Relaxed structures from a DFT study of CF3COOH adsorbed on W(110), with half a layer of O in threefold hollows (2×1)

They can include metastable forms and reference structures, such as a clean host or a free molecule. Learned potentials proposed many of the starting structures, and made any amorphous part.

A slab (C2F3HO10W64), relaxed in r2SCAN+rVV10 with the first 32 atoms held:
80
Lattice="10.9511 0 0 -3.6504 10.3248 0 0 0 29" pbc="T T F"
W 0.913 1.291 5
W 3.65 1.291 5
W 6.388 1.291 5
W 9.126 1.291 5
W 0 3.872 5
W 2.738 3.872 5
W 5.476 3.872 5
W 8.213 3.872 5
W -0.913 6.453 5
W 1.825 6.453 5
W 4.563 6.453 5
W 7.301 6.453 5
W -1.825 9.034 5
W 0.913 9.034 5
W 3.65 9.034 5
W 6.388 9.034 5
W 0 0 7.235
W 2.738 0 7.235
W 5.476 0 7.235
W 8.213 0 7.235
W -0.913 2.581 7.235
W 1.825 2.581 7.235
W 4.563 2.581 7.235
W 7.301 2.581 7.235
W -1.825 5.162 7.235
W 0.913 5.162 7.235
W 3.65 5.162 7.235
W 6.388 5.162 7.235
W -2.738 7.744 7.235
W 0 7.744 7.235
W 2.738 7.744 7.235
W 5.476 7.744 7.235
W 0.901 1.302 9.499
W 3.629 1.3 9.46
W 6.379 1.298 9.495
W 9.108 1.302 9.46
W -0.02 3.893 9.511
W 2.72 3.883 9.459
W 5.466 3.876 9.498
W 8.198 3.886 9.47
W -0.916 6.465 9.506
W 1.808 6.464 9.459
W 4.561 6.458 9.498
W 7.29 6.459 9.469
W -1.833 9.048 9.491
W 3.641 9.042 9.499
W 6.368 9.047 9.453
W 0.899 9.052 9.455
W 8.121 7.862 11.623
W 5.375 0.081 11.662
W 10.853 0.086 11.666
W 7.304 2.541 11.705
W 1.832 2.559 11.717
W 4.455 2.656 11.657
W 9.937 2.665 11.67
W 0.93 5.139 11.717
W 6.388 5.139 11.725
W 9.015 5.206 11.727
W 3.543 5.252 11.661
W 0.015 7.725 11.703
W 5.493 7.721 11.712
W 2.646 7.824 11.662
W -0.901 10.302 11.717
W 4.583 10.296 11.715
O 5.889 3.46 12.85
O 1.334 0.907 12.861
O 6.81 0.897 12.852
O 0.427 3.486 12.871
O -0.408 6.091 12.943
O 4.982 6.071 12.861
O -1.39 8.638 12.861
O 4.075 8.649 12.857
O 7.954 5.324 13.675
H -0.933 6.196 14.272
C 8.243 5.811 14.786
O -1.56 6.246 15.123
F 6.499 7.154 15.55
F 6.225 5.006 15.7
C 7.111 5.987 15.81
F 7.584 6.02 17.05

A slab (C2F3HO10W64), relaxed in rev-vdW-DF2 with the first 32 atoms held:
80
Lattice="10.9873 0 0 -3.6624 10.3589 0 0 0 29.0957" pbc="T T F"
W 0.916 1.295 5.017
W 3.662 1.295 5.017
W 6.409 1.295 5.017
W 9.156 1.295 5.017
W 0 3.885 5.017
W 2.747 3.885 5.017
W 5.494 3.885 5.017
W 8.24 3.885 5.017
W -0.916 6.474 5.017
W 1.831 6.474 5.017
W 4.578 6.474 5.017
W 7.325 6.474 5.017
W -1.831 9.064 5.017
W 0.916 9.064 5.017
W 3.662 9.064 5.017
W 6.409 9.064 5.017
W 0 0 7.259
W 2.747 0 7.259
W 5.494 0 7.259
W 8.24 0 7.259
W -0.916 2.59 7.259
W 1.831 2.59 7.259
W 4.578 2.59 7.259
W 7.325 2.59 7.259
W -1.831 5.179 7.259
W 0.916 5.179 7.259
W 3.662 5.179 7.259
W 6.409 5.179 7.259
W -2.747 7.77 7.259
W 0 7.77 7.259
W 2.747 7.77 7.259
W 5.494 7.77 7.259
W 0.923 1.29 9.533
W 3.653 1.292 9.512
W 6.424 1.332 9.488
W 9.147 1.311 9.48
W -0.006 3.887 9.524
W 2.732 3.891 9.493
W 5.48 3.896 9.522
W 8.227 3.908 9.468
W -0.933 6.472 9.505
W 1.799 6.492 9.508
W 4.545 6.495 9.529
W 7.292 6.477 9.463
W -1.834 9.067 9.534
W 0.897 9.078 9.54
W 6.389 9.075 9.472
W 3.636 9.086 9.551
W 10.892 0.081 11.684
W 5.439 0.157 11.75
W 7.351 2.586 11.708
W 4.501 2.662 11.707
W 9.983 2.68 11.683
W 0.908 5.144 11.744
W 6.411 5.162 11.731
W 3.545 5.286 11.703
W 9.05 5.272 11.668
W 5.478 7.746 11.725
W 8.111 7.83 11.655
W 4.61 10.344 11.734
W 1.857 2.558 11.762
W -0.044 7.731 11.785
W 2.626 7.806 11.8
W -0.89 10.351 11.865
O 1.288 0.928 12.924
O 6.994 1.007 12.921
O 0.432 3.492 12.892
O 5.927 3.512 12.884
O -0.508 6.03 12.913
O 5.005 6.089 12.897
O -1.562 8.577 12.921
O 4.135 8.695 12.903
O 1.291 8.262 13.432
C 1.29 9.665 13.739
O -0.055 10.171 13.928
H -0.605 9.539 14.457
C 1.942 9.879 15.121
F 3.181 9.391 15.23
F 5.624 0.831 15.431
F 1.175 9.25 16.071

A slab (C2F3HO10W64), relaxed in vdW-DF2 with the first 32 atoms held:
80
Lattice="11.2424 0 0 -3.7475 10.5994 0 0 0 29.7714" pbc="T T F"
W 0.937 1.325 5.133
W 3.747 1.325 5.133
W 6.558 1.325 5.133
W 9.369 1.325 5.133
W 0 3.975 5.133
W 2.811 3.975 5.133
W 5.622 3.975 5.133
W 8.431 3.975 5.133
W -0.937 6.625 5.133
W 1.873 6.625 5.133
W 4.684 6.625 5.133
W 7.495 6.625 5.133
W -1.874 9.274 5.133
W 0.937 9.274 5.133
W 3.747 9.274 5.133
W 6.558 9.274 5.133
W 0 0 7.428
W 2.811 0 7.428
W 5.622 0 7.428
W 8.431 0 7.428
W -0.937 2.65 7.428
W 1.873 2.65 7.428
W 4.684 2.65 7.428
W 7.495 2.65 7.428
W -1.874 5.299 7.428
W 0.937 5.299 7.428
W 3.747 5.299 7.428
W 6.558 5.299 7.428
W -2.811 7.95 7.428
W 0 7.95 7.428
W 2.811 7.95 7.428
W 5.622 7.95 7.428
W 3.737 1.32 9.732
W 9.36 1.342 9.701
W 6.576 1.364 9.714
W -0.004 3.977 9.749
W 2.797 3.982 9.718
W 5.61 3.987 9.747
W 8.418 3.999 9.687
W -0.952 6.623 9.729
W 1.841 6.64 9.728
W 7.461 6.628 9.682
W 6.538 9.285 9.693
W 0.947 1.319 9.758
W 4.652 6.648 9.754
W -1.873 9.277 9.759
W 0.92 9.291 9.77
W 3.722 9.297 9.779
W 9.249 5.393 11.936
W 8.293 8.01 11.928
W 11.132 0.082 11.957
W 5.545 0.171 12.038
W 1.921 2.607 12.041
W 7.542 2.64 11.986
W 4.602 2.708 11.983
W 10.206 2.744 11.954
W 0.945 5.252 12.023
W 6.577 5.272 12.007
W 3.614 5.419 11.977
W 5.624 7.918 12
W 4.735 10.576 12.01
W -0.031 7.896 12.059
W 2.68 7.965 12.076
W -0.898 10.584 12.138
O 1.317 0.934 13.201
O 7.171 1.027 13.201
O 0.446 3.558 13.171
O 6.061 3.583 13.161
O -0.52 6.153 13.19
O 5.129 6.218 13.176
O -1.6 8.764 13.194
O 4.233 8.887 13.175
O 1.335 8.459 13.756
C 1.335 9.876 14.073
O -0.039 10.38 14.273
H -0.574 9.758 14.818
F 3.262 9.6 15.543
C 2.003 10.088 15.454
F 5.777 0.816 15.775
F 1.252 9.45 16.438
